Relaxed structures from a DFT study of the aqueous cleavage of the Si-N bond of Si(CH3)(NH2)2-NHSiH3 (a cluster model of SiCN) by OH⁻; 3 further explicit waters

They can include metastable forms and fragments. Learned potentials proposed many of the starting structures.

The reactants' complex (1 C, 18 H, 3 N, 4 O and 2 Si atoms, charge -1, singlet), relaxed in B3LYP-D4 in a continuum of water:
28
pbc="F F F"
C 0.376 -0.147 3.066
Si -0.212 0.152 1.324
N -1.92 0.094 1.02
N 0.271 1.766 0.888
N 0.456 -1.093 0.333
Si 1.911 -1.987 0.541
O -0.19 0.731 -3.014
O -2.354 1.355 -1.586
O -0.693 -1.719 -2.412
O 1.854 1.571 -1.553
H -0.091 0.568 3.763
H 1.47 -0.019 3.143
H 0.13 -1.167 3.401
H -2.508 0.746 1.541
H -2.361 -0.826 1.027
H 0.785 2.314 1.577
H -0.405 2.364 0.414
H 0.003 -1.25 -0.579
H 2.249 -2.65 -0.743
H 1.805 -3.041 1.588
H 3.048 -1.115 0.945
H -0.236 0.953 -3.955
H -1.546 1.144 -2.145
H -2.207 0.882 -0.735
H -1.654 -1.765 -2.304
H -0.506 -0.755 -2.708
H 1.111 1.267 -2.161
H 1.414 1.626 -0.674

The products' complex (1 C, 18 H, 3 N, 4 O and 2 Si atoms, charge -1, singlet), relaxed in B3LYP-D4 in a continuum of water:
28
pbc="F F F"
C 0.089 -3.215 0.385
Si 0.031 -1.455 -0.258
N -1.653 -1.125 -0.543
N 0.736 -1.28 -1.861
N -0.056 2.3 0.156
Si -1.648 2.806 0.601
O 3.044 0.662 -0.102
O 0.818 -0.446 0.721
O -0.177 0.006 3.09
O 0.288 1.436 -2.565
H 1.131 -3.526 0.568
H -0.359 -3.928 -0.327
H -0.456 -3.302 1.34
H -2.316 -1.387 0.186
H -1.909 -0.208 -0.906
H 1.753 -1.353 -1.903
H 0.346 -1.885 -2.586
H 0.234 1.343 0.428
H -1.931 2.816 2.066
H -1.858 4.186 0.095
H -2.63 1.891 -0.032
H 2.798 1.14 -0.907
H 0.141 1.835 -1.673
H 0.701 2.95 0.372
H 0.043 -0.763 3.635
H 0.214 -0.2 2.178
H 2.184 0.228 0.205
H 0.44 0.474 -2.365

An intermediate (1 C, 18 H, 3 N, 4 O and 2 Si atoms, charge -1, singlet), relaxed in B3LYP-D4 in a continuum of water:
28
pbc="F F F"
C 2.692 0.17 -0.853
Si 1.192 0.087 0.294
N 0.852 1.48 1.32
N 0.137 1.167 -1.196
N -0.012 -1.156 0.05
Si -0.057 -2.691 0.818
O -2.7 1.237 -0.574
O 1.907 -0.862 1.597
O -2.53 -0.925 -1.953
O -1.943 1.322 1.955
H 3.617 -0.175 -0.366
H 2.866 1.195 -1.22
H 2.527 -0.468 -1.739
H 0.793 2.408 0.904
H 1.393 1.533 2.181
H 0.541 2.093 -1.357
H -0.873 1.299 -0.98
H -0.771 -1.005 -0.615
H -1.22 -3.422 0.234
H -0.281 -2.66 2.289
H 1.14 -3.543 0.581
H 0.183 0.679 -2.094
H -0.962 1.345 1.825
H 2.849 -0.698 1.734
H -3.088 -1.581 -1.512
H -2.657 -0.058 -1.414
H -3.302 1.913 -0.917
H -2.292 1.316 1.009

An intermediate (1 C, 18 H, 3 N, 4 O and 2 Si atoms, charge -1, singlet), relaxed in B3LYP-D4 in a continuum of water:
28
pbc="F F F"
C 1.438 -0.396 -1.116
Si -0.094 0.44 -0.367
N -0.453 0.317 1.386
N -1.125 -1.112 -0.628
N -1.093 1.453 -1.422
Si -2.51 1.047 -2.295
O 2.984 1.164 1.676
O 0.982 1.921 0.03
O 1.514 -1.198 2.489
O 0.041 -3.117 0.833
H 2.17 0.326 -1.507
H 1.95 -1.003 -0.352
H 1.16 -1.082 -1.934
H -0.409 1.183 1.921
H -1.312 -0.173 1.635
H -1.133 -1.47 -1.584
H -2.1 -1.077 -0.32
H -0.771 2.412 -1.549
H -3.648 0.597 -1.444
H -2.966 2.268 -3.019
H -2.323 -0.019 -3.32
H 2.255 1.471 1.066
H 2.634 0.327 2.041
H 0.495 2.624 0.483
H 1.339 -1.268 3.44
H 0.756 -0.628 2.118
H 0.615 -2.629 1.453
H -0.398 -2.381 0.286
